Relaxed structures: Amm2 BaTiO3(010) on Immm Sr2PdO3(001)

3 cells of BaTiO3(010) on 5 of Sr2PdO3(001), with [100] along [010]; the film is strained by +3.2% and +0.5% in the plane and +0.0% along its normal. The learned potential PET-MAD placed the film on the substrate, for up to three pairs of terminations. DFT then relaxed up to 6 Å on each side of the interface, with the rest of the substrate held and the rest of the film rigid, and the same atoms of each slab alone.

The strained slab of Amm2 BaTiO3(010) alone (21 Ba, 63 O and 21 Ti atoms), relaxed in r2SCAN+rVV10:
105
Lattice="0 3.9924 0 -17.5918 0 0 0 0 33.6" pbc="T T F"
O -14.102 2.001 7.17
O -8.238 2.001 7.17
O -2.374 2.001 7.17
Ba -15.535 0.01 8.236
Ba -9.671 0.011 8.236
Ba -3.808 0.011 8.236
O -12.438 0 8.312
O -6.574 0 8.313
O -0.71 3.992 8.312
Ti -12.858 2.003 8.37
Ti -6.994 2.002 8.37
Ti -1.131 2.004 8.37
O -16.794 1.994 9.659
O -10.93 1.994 9.658
O -5.066 1.994 9.658
O -13.952 1.99 9.811
O -8.089 1.989 9.811
O -2.224 1.99 9.811
Ti -15.636 2.056 11.102
Ti -9.772 2.061 11.102
Ti -3.908 2.058 11.102
O -15.443 3.963 11.105
O -9.579 3.96 11.105
O -3.715 3.962 11.105
Ba -12.59 0.02 11.16
Ba -6.725 0.019 11.16
Ba -0.862 0.019 11.159
O -16.887 1.985 12.479
O -11.023 1.985 12.479
O -5.159 1.985 12.479
O -13.943 1.988 12.603
O -8.079 1.988 12.603
O -2.215 1.988 12.603
Ba -15.536 0.024 13.963
Ba -9.672 0.024 13.963
Ba -3.809 0.024 13.963
Ti -12.699 2.072 13.964
Ti -6.835 2.072 13.964
Ti -0.971 2.072 13.964
O -12.495 3.947 13.964
O -6.631 3.947 13.964
O -0.767 3.947 13.964
O -16.856 1.974 15.412
O -13.923 1.974 15.351
O -10.992 1.974 15.412
O -8.059 1.974 15.351
O -5.128 1.974 15.412
O -2.195 1.974 15.351
Ba -12.604 0.024 16.798
Ba -6.741 0.024 16.798
Ba -0.877 0.024 16.798
Ti -15.631 2.072 16.8
Ti -9.767 2.072 16.8
Ti -3.903 2.072 16.8
O -15.427 3.947 16.799
O -9.563 3.947 16.799
O -3.699 3.947 16.799
O -16.855 1.974 18.186
O -13.924 1.974 18.247
O -10.991 1.974 18.186
O -8.06 1.974 18.247
O -5.127 1.974 18.186
O -2.196 1.974 18.247
Ba -15.536 0.024 19.633
Ba -9.672 0.024 19.633
Ba -3.809 0.024 19.633
Ti -12.699 2.072 19.635
Ti -6.835 2.072 19.635
Ti -0.971 2.072 19.635
O -12.495 3.947 19.635
O -6.631 3.947 19.635
O -0.767 3.947 19.635
O -13.923 1.974 21.021
O -8.059 1.974 21.021
O -2.195 1.974 21.021
O -16.856 1.974 21.083
O -10.992 1.974 21.083
O -5.128 1.974 21.083
Ba -12.583 0.013 22.441
Ba -6.72 0.013 22.441
Ba -0.856 0.013 22.441
Ti -15.632 2.053 22.49
Ti -9.768 2.053 22.49
Ti -3.904 2.053 22.49
O -15.438 3.949 22.486
O -9.575 3.949 22.486
O -3.71 3.949 22.486
O -13.955 1.981 23.805
O -8.091 1.981 23.805
O -2.227 1.981 23.805
O -16.803 1.983 23.917
O -10.939 1.983 23.917
O -5.075 1.983 23.917
Ti -12.875 2.002 25.252
Ti -7.011 2.002 25.252
Ti -1.147 2.002 25.252
O -12.432 3.977 25.321
O -6.569 3.977 25.321
O -0.705 3.977 25.321
Ba -15.55 0.001 25.358
Ba -9.686 0.001 25.358
Ba -3.822 0.001 25.358
O -14.133 1.992 26.436
O -8.269 1.992 26.436
O -2.405 1.992 26.436
